Relaxed structures: R-3m Bi4Se3(0001) on Pbam Ca2SnO4(010)

7 cells of Bi4Se3(0001) on 6 of Ca2SnO4(010), with [5-4-10] along [103]; the film is strained by +1.6% and +0.1% in the plane and −1.4% along its normal. The learned potential PET-MAD placed the film on the substrate, for up to three pairs of terminations. DFT then relaxed up to 6 Å on each side of the interface, with the rest of the substrate held and the rest of the film rigid, and the same atoms of each slab alone.

The strained slab of R-3m Bi4Se3(0001) alone (28 Bi and 21 Se atoms), relaxed in r2SCAN+rVV10:
49
Lattice="9.8038 5.7479 0 -9.8038 5.7479 0 0 0 24" pbc="T T F"
Bi 5.063 3.104 6.599
Bi 0.861 3.925 6.599
Bi -3.34 4.746 6.599
Bi -7.542 5.567 6.599
Bi 7.864 6.388 6.599
Bi 3.663 7.209 6.599
Bi -0.539 8.03 6.599
Bi 2.723 2.274 8.303
Bi -1.478 3.095 8.303
Bi -5.68 3.916 8.303
Bi 5.525 5.559 8.303
Bi 1.323 6.38 8.303
Bi -2.879 7.201 8.303
Bi -0.078 10.485 8.303
Se 0.366 1.415 10.817
Se 3.167 4.699 10.817
Se -1.035 5.521 10.817
Se -5.236 6.342 10.817
Se 5.968 7.984 10.817
Se 1.766 8.805 10.817
Se -2.435 9.626 10.817
Bi 5.027 3.053 12.318
Bi 0.825 3.874 12.318
Bi -3.377 4.696 12.318
Bi -7.578 5.517 12.318
Bi 7.828 6.338 12.318
Bi 3.626 7.159 12.318
Bi -0.576 7.98 12.318
Se 2.689 2.222 14.12
Se -1.513 3.043 14.12
Se -5.714 3.864 14.12
Se 5.49 5.506 14.12
Se 1.288 6.327 14.12
Se -2.913 7.149 14.12
Se -0.112 10.433 14.12
Bi 0.348 1.386 15.996
Bi 3.149 4.671 15.996
Bi -1.052 5.492 15.996
Bi -5.254 6.313 15.996
Bi 5.95 7.955 15.996
Bi 1.749 8.776 15.996
Bi -2.453 9.597 15.996
Se 5.013 3.023 17.436
Se 0.812 3.844 17.436
Se -3.39 4.665 17.436
Se -7.591 5.486 17.436
Se 7.815 6.307 17.436
Se 3.613 7.128 17.436
Se -0.589 7.949 17.436

The interface (28 Bi, 48 Ca, 96 O, 21 Se and 24 Sn atoms), relaxed in r2SCAN+rVV10:
217
Lattice="9.8038 5.7479 0 -9.8038 5.7479 0 0 0 44.8" pbc="T T F"
O 0 1.084 6.692
O -6.536 6.832 6.692
O -3.268 6.832 6.692
O 0 6.832 6.692
O 3.268 6.832 6.692
O 6.536 6.832 6.692
Sn -8.171 5.712 7.303
Sn -4.903 5.712 7.303
Sn -1.635 5.712 7.303
Sn 1.633 5.712 7.303
Sn 4.901 5.712 7.303
Sn 8.169 5.712 7.303
O -6.536 4.421 7.671
O -3.268 4.421 7.671
O 0 4.421 7.671
O 3.268 4.421 7.671
O 6.536 4.421 7.671
O 0 10.169 7.671
Ca -3.268 2.467 8.873
Ca 0 2.467 8.873
Ca 3.268 2.467 8.873
Ca -3.268 8.215 8.873
Ca 0 8.215 8.873
Ca 3.268 8.215 8.873
O -8.171 6.543 9.128
O -4.904 6.543 9.128
O -1.635 6.543 9.128
O 1.632 6.543 9.128
O 4.9 6.543 9.128
O 8.168 6.543 9.128
O -4.904 3.655 10.14
O -1.636 3.655 10.14
O 1.632 3.655 10.14
O 4.9 3.655 10.14
O -1.636 9.403 10.14
O 1.632 9.403 10.14
Ca -6.537 5.342 10.325
Ca -3.269 5.342 10.325
Ca -0.001 5.342 10.325
Ca 3.267 5.342 10.325
Ca 6.535 5.342 10.325
Ca -0.001 11.09 10.325
O 0 1.569 11.571
O -6.536 7.317 11.571
O -3.268 7.317 11.571
O 0 7.317 11.571
O 3.268 7.317 11.571
O 6.536 7.317 11.571
Sn -4.902 2.874 12.013
Sn -1.634 2.874 12.013
Sn 1.634 2.874 12.013
Sn 4.902 2.874 12.013
Sn -1.634 8.622 12.013
Sn 1.634 8.622 12.013
O -6.536 4.179 12.489
O -3.268 4.179 12.489
O 0 4.179 12.489
O 3.268 4.179 12.489
O 6.536 4.179 12.489
O 0 9.927 12.489
Ca 0 0.403 13.772
Ca -6.536 6.151 13.772
Ca -3.268 6.151 13.772
Ca 0 6.151 13.772
Ca 3.268 6.151 13.772
Ca 6.536 6.151 13.772
O -1.634 2.088 13.884
O 1.634 2.088 13.884
O -4.902 7.836 13.884
O -1.634 7.836 13.884
O 1.634 7.836 13.884
O 4.902 7.836 13.884
O -8.17 4.962 14.983
O -4.902 4.962 14.983
O -1.634 4.962 14.983
O 1.634 4.962 14.983
O 4.902 4.962 14.983
O 8.17 4.962 14.983
Ca -3.268 3.277 15.095
Ca 0 3.277 15.095
Ca 3.268 3.277 15.095
Ca -3.268 9.024 15.095
Ca 0 9.024 15.095
Ca 3.268 9.024 15.095
O 0 1.305 16.378
O -6.536 7.053 16.378
O -3.268 7.053 16.378
O 0 7.053 16.378
O 3.268 7.053 16.378
O 6.536 7.053 16.378
Sn -8.17 5.748 16.854
Sn -4.902 5.748 16.854
Sn -1.634 5.748 16.854
Sn 1.634 5.748 16.854
Sn 4.902 5.748 16.854
Sn 8.17 5.748 16.854
O -6.536 4.443 17.329
O -3.268 4.443 17.329
O 0 4.443 17.329
O 3.268 4.443 17.329
O 6.536 4.443 17.329
O 0 10.191 17.329
Ca -3.268 2.471 18.612
Ca 0 2.471 18.612
Ca 3.268 2.471 18.612
Ca -3.268 8.219 18.612
Ca 0 8.219 18.612
Ca 3.268 8.219 18.612
O -8.17 6.534 18.724
O -4.902 6.534 18.724
O -1.634 6.534 18.724
O 1.634 6.534 18.724
O 4.902 6.534 18.724
O 8.17 6.534 18.724
O -4.902 3.661 19.805
O -1.635 3.664 19.806
O 1.635 3.663 19.805
O 4.904 3.658 19.809
O -1.632 9.403 19.813
O 1.636 9.405 19.81
Ca -6.536 5.346 19.923
Ca -3.268 5.349 19.927
Ca 0.001 5.35 19.926
Ca 3.27 5.346 19.924
Ca 6.538 5.343 19.924
Ca 0.001 11.091 19.922
O 0.003 1.586 21.205
O -6.53 7.33 21.215
O -3.261 7.325 21.23
O 0.001 7.325 21.225
O 3.265 7.329 21.218
O 6.537 7.334 21.21
Sn -4.904 2.883 21.67
Sn -1.629 2.889 21.672
Sn 1.636 2.889 21.672
Sn 4.908 2.886 21.681
Sn -1.625 8.636 21.69
Sn 1.632 8.634 21.683
O -6.53 4.193 22.132
O -3.271 4.196 22.136
O 0.001 4.193 22.133
O 3.27 4.189 22.13
O 6.54 4.185 22.128
O 0.008 9.936 22.128
Ca 0.009 0.45 23.421
Ca -6.538 6.202 23.428
Ca -3.258 6.209 23.442
Ca 0.01 6.195 23.446
Ca 3.265 6.198 23.442
Ca 6.541 6.206 23.426
O -1.626 2.165 23.573
O 1.643 2.157 23.571
O -4.894 7.898 23.59
O -1.622 7.903 23.602
O 1.629 7.907 23.59
O 4.895 7.91 23.576
Ca -3.27 3.53 24.54
O 4.912 5.04 24.532
O 8.182 5.066 24.508
Ca 0.012 3.509 24.593
Ca 3.269 3.533 24.562
O -1.633 5.034 24.599
O 1.627 5.029 24.584
O -8.162 5.062 24.567
O -4.897 5.058 24.615
Ca -3.251 9.302 24.576
Ca 0.01 9.306 24.63
Ca 3.262 9.293 24.562
Se -4.664 6.487 27.039
Se -0.474 5.659 27.144
Se 0.931 1.639 27.168
Se -3.291 2.338 27.307
Se 3.753 4.747 27.323
Se 2.289 8.822 27.37
Se -1.845 9.596 27.355
Bi -2.792 4.865 28.611
Bi -6.967 5.66 28.604
Bi 1.387 4.031 28.704
Bi 8.458 6.457 28.716
Bi 4.192 7.236 28.815
Bi -0.071 7.96 28.836
Bi -4.256 8.787 28.764
Se -1.018 3.11 30.55
Se -5.207 4.001 30.516
Se 0.469 10.605 30.544
Se 3.225 2.256 30.579
Se 6.112 5.65 30.598
Se 1.907 6.414 30.643
Se -2.343 7.184 30.622
Bi 0.908 1.482 32.401
Bi -3.294 2.304 32.401
Bi 3.709 4.767 32.401
Bi -0.493 5.588 32.401
Bi -4.694 6.409 32.401
Bi 2.308 8.873 32.401
Bi -1.893 9.694 32.401
Se 1.368 3.935 33.882
Se -2.833 4.756 33.882
Se -7.035 5.577 33.882
Se 8.371 6.398 33.882
Se 4.169 7.219 33.882
Se -0.032 8.04 33.882
Se -4.234 8.862 33.882
Bi 3.217 2.27 36.419
Bi -0.985 3.091 36.419
Bi -5.187 3.912 36.419
Bi 6.018 5.554 36.419
Bi 1.816 6.375 36.419
Bi -2.386 7.197 36.419
Bi 0.415 10.481 36.419
Bi 0.876 1.437 38.145
Bi -3.326 2.258 38.145
Bi 3.677 4.722 38.145
Bi -0.525 5.543 38.145
Bi -4.726 6.364 38.145
Bi 2.276 8.827 38.145
Bi -1.925 9.649 38.145

The strained slab of R-3m Bi4Se3(0001) alone (28 Bi and 21 Se atoms), relaxed in r2SCAN+rVV10:
49
Lattice="9.8038 5.7479 0 -9.8038 5.7479 0 0 0 24" pbc="T T F"
Se 0.958 1.549 6.568
Se -3.244 2.37 6.568
Se 3.759 4.833 6.568
Se -0.443 5.655 6.568
Se -4.644 6.476 6.568
Se 2.358 8.939 6.568
Se -1.843 9.76 6.568
Bi 1.422 4.008 8.008
Bi -2.779 4.83 8.008
Bi -6.981 5.651 8.008
Bi 8.425 6.472 8.008
Bi 4.223 7.293 8.008
Bi 0.022 8.114 8.008
Bi -4.18 8.935 8.008
Se 3.279 2.347 9.885
Se -0.922 3.168 9.885
Se -5.124 3.99 9.885
Se 6.08 5.632 9.885
Se 1.879 6.453 9.885
Se -2.323 7.274 9.885
Se 0.478 10.559 9.885
Bi 0.936 1.514 11.688
Bi -3.265 2.335 11.688
Bi 3.738 4.799 11.688
Bi -0.464 5.62 11.688
Bi -4.666 6.441 11.688
Bi 2.337 8.904 11.688
Bi -1.865 9.726 11.688
Se 1.397 3.966 13.169
Se -2.805 4.788 13.169
Se -7.006 5.609 13.169
Se 8.4 6.43 13.169
Se 4.198 7.251 13.169
Se -0.004 8.072 13.169
Se -4.205 8.893 13.169
Bi 3.245 2.301 15.706
Bi -0.956 3.123 15.706
Bi -5.158 3.944 15.706
Bi 6.046 5.586 15.706
Bi 1.845 6.407 15.706
Bi -2.357 7.228 15.706
Bi 0.444 10.513 15.706
Bi 0.904 1.469 17.432
Bi -3.297 2.29 17.432
Bi 3.705 4.753 17.432
Bi -0.496 5.574 17.432
Bi -4.698 6.396 17.432
Bi 2.305 8.859 17.432
Bi -1.897 9.68 17.432

The interface (28 Bi, 48 Ca, 96 O, 21 Se and 24 Sn atoms), relaxed in r2SCAN+rVV10:
217
Lattice="9.8038 5.7479 0 -9.8038 5.7479 0 0 0 44.8" pbc="T T F"
O -4.905 3.879 6.62
O -1.637 3.879 6.62
O 1.631 3.879 6.62
O 4.899 3.879 6.62
O -1.637 9.627 6.62
O 1.631 9.627 6.62
Ca -6.538 5.237 6.856
Ca -3.27 5.237 6.856
Ca -0.002 5.237 6.856
Ca 3.266 5.237 6.856
Ca 6.534 5.237 6.856
Ca -0.002 10.985 6.856
O 0 1.515 7.925
O -6.536 7.263 7.925
O -3.268 7.263 7.925
O 0 7.263 7.925
O 3.268 7.263 7.925
O 6.536 7.263 7.925
Sn -1.634 2.851 8.355
Sn 1.634 2.851 8.355
Sn -4.902 8.599 8.355
Sn -1.634 8.599 8.355
Sn 1.634 8.599 8.355
Sn 4.902 8.599 8.355
O -6.537 4.139 8.935
O -3.268 4.139 8.935
O -0.001 4.139 8.935
O 3.267 4.139 8.935
O 6.535 4.139 8.935
O -0.001 9.887 8.935
Ca 0.001 0.41 10.177
O -1.634 2.075 10.237
O 1.634 2.075 10.237
Ca -6.535 6.158 10.177
Ca -3.267 6.158 10.177
Ca 0.001 6.158 10.177
Ca 3.269 6.158 10.177
Ca 6.537 6.158 10.177
O -4.902 7.823 10.237
O -1.634 7.823 10.237
O 1.634 7.823 10.237
O 4.902 7.823 10.237
O -8.171 4.96 11.354
O -4.903 4.96 11.354
O -1.635 4.96 11.354
O 1.633 4.96 11.354
O 4.901 4.96 11.354
O 8.169 4.96 11.354
Ca -3.268 3.277 11.45
Ca 0 3.277 11.45
Ca 3.268 3.277 11.45
Ca -3.268 9.024 11.45
Ca 0 9.024 11.45
Ca 3.268 9.024 11.45
O 0 1.305 12.734
O -6.536 7.053 12.734
O -3.268 7.053 12.734
O 0 7.053 12.734
O 3.268 7.053 12.734
O 6.536 7.053 12.734
Sn -8.17 5.748 13.209
Sn -4.902 5.748 13.209
Sn -1.634 5.748 13.209
Sn 1.634 5.748 13.209
Sn 4.902 5.748 13.209
Sn 8.17 5.748 13.209
O -6.536 4.443 13.684
O -3.268 4.443 13.684
O 0 4.443 13.684
O 3.268 4.443 13.684
O 6.536 4.443 13.684
O 0 10.191 13.684
Ca -3.268 2.471 14.968
Ca 0 2.471 14.968
Ca 3.268 2.471 14.968
Ca -3.268 8.219 14.968
Ca 0 8.219 14.968
Ca 3.268 8.219 14.968
O -8.17 6.534 15.079
O -4.902 6.534 15.079
O -1.634 6.534 15.079
O 1.634 6.534 15.079
O 4.902 6.534 15.079
O 8.17 6.534 15.079
O -4.902 3.66 16.179
O -1.634 3.66 16.179
O 1.634 3.66 16.179
O 4.902 3.66 16.179
O -1.634 9.408 16.179
O 1.634 9.408 16.179
Ca -6.536 5.345 16.29
Ca -3.268 5.345 16.29
Ca 0 5.345 16.29
Ca 3.268 5.345 16.29
Ca 6.536 5.345 16.29
Ca 0 11.093 16.29
O 0 1.569 17.574
O -6.536 7.317 17.574
O -3.268 7.317 17.574
O 0 7.317 17.574
O 3.268 7.317 17.574
O 6.536 7.317 17.574
Sn -4.902 2.874 18.049
Sn -1.634 2.874 18.049
Sn 1.634 2.874 18.049
Sn 4.902 2.874 18.049
Sn -1.634 8.622 18.049
Sn 1.634 8.622 18.049
O -6.536 4.179 18.524
O -3.268 4.179 18.524
O 0 4.179 18.524
O 3.268 4.179 18.524
O 6.536 4.179 18.524
O 0 9.927 18.524
Ca 0.002 0.404 19.831
Ca -6.536 6.158 19.819
Ca -3.271 6.159 19.817
Ca -0.006 6.16 19.822
Ca 3.27 6.16 19.829
Ca 6.543 6.154 19.836
O -1.631 2.091 19.91
O 1.635 2.088 19.91
O -4.902 7.838 19.912
O -1.638 7.841 19.912
O 1.631 7.839 19.909
O 4.906 7.839 19.909
O -8.164 4.955 21.032
O -4.904 4.967 21.027
O -1.648 4.97 21.033
O 1.623 4.962 21.016
O 4.912 4.958 21.032
Ca -3.268 3.29 21.081
Ca -0.005 3.292 21.078
Ca 3.268 3.296 21.074
O 8.184 4.957 21.054
Ca -3.264 9.034 21.104
Ca 0.001 9.03 21.102
Ca 3.27 9.038 21.071
O 3.262 7.022 22.317
O 6.553 7.024 22.341
O 0.03 1.278 22.359
O -6.533 7.033 22.366
O -3.286 7.045 22.385
O -0.022 7.036 22.358
Sn -8.165 5.727 22.911
Sn -4.902 5.743 22.908
Sn -1.644 5.748 22.915
Sn 1.625 5.737 22.895
Sn 4.908 5.734 22.913
Sn 8.18 5.736 22.937
O -6.528 4.42 23.348
O -3.285 4.418 23.34
O -0.015 4.403 23.309
O 3.262 4.402 23.303
O 6.545 4.403 23.353
O 0.023 10.152 23.372
Ca -3.269 2.412 24.423
Ca 0.007 2.441 24.432
Ca 3.277 2.435 24.419
Ca 3.256 8.12 24.393
Ca -0.004 8.128 24.508
Ca -3.255 8.174 24.516
O 1.619 6.711 24.643
O 4.906 6.762 24.634
O -1.604 1.039 24.657
O 1.652 1.01 24.675
O -4.909 6.744 24.692
O -1.65 6.711 24.689
Bi -0.414 4.895 26.905
Bi -4.568 5.469 26.946
Bi -8.763 6.109 27.079
Bi 4.007 4.102 27.183
Bi 6.742 7.052 27.495
Bi -1.641 8.985 27.461
Bi 2.55 8.062 27.566
Bi 1.472 3.036 28.492
Bi -2.602 3.971 28.838
Bi -4.128 7.87 28.756
Bi -6.761 4.87 29.023
Bi 0.106 7.05 28.959
Bi 8.681 5.592 29.232
Bi 4.378 6.321 29.187
Se -0.801 2.229 31.51
Se -5.002 3.026 31.497
Se 6.201 4.629 31.503
Se 1.976 5.453 31.501
Se -2.217 6.303 31.502
Se -6.414 7.156 31.512
Se 0.61 9.561 31.504
Bi 3.854 3.835 33.005
Bi -0.348 4.656 33.005
Bi -4.55 5.478 33.005
Bi -8.751 6.299 33.005
Bi 6.655 7.12 33.005
Bi 2.453 7.941 33.005
Bi -1.748 8.762 33.005
Se 1.516 3.004 34.808
Se -2.685 3.825 34.808
Se -6.887 4.646 34.808
Se 8.519 5.467 34.808
Se 4.317 6.288 34.808
Se 0.116 7.11 34.808
Se -4.086 7.931 34.808
Bi -0.825 2.168 36.684
Bi -5.026 2.989 36.684
Bi 6.178 4.631 36.684
Bi 1.976 5.453 36.684
Bi -2.225 6.274 36.684
Bi -6.427 7.095 36.684
Bi 0.576 9.558 36.684
Se 3.841 3.805 38.123
Se -0.361 4.626 38.123
Se -4.562 5.447 38.123
Se -8.764 6.268 38.123
Se 6.642 7.089 38.123
Se 2.44 7.91 38.123
Se -1.762 8.732 38.123
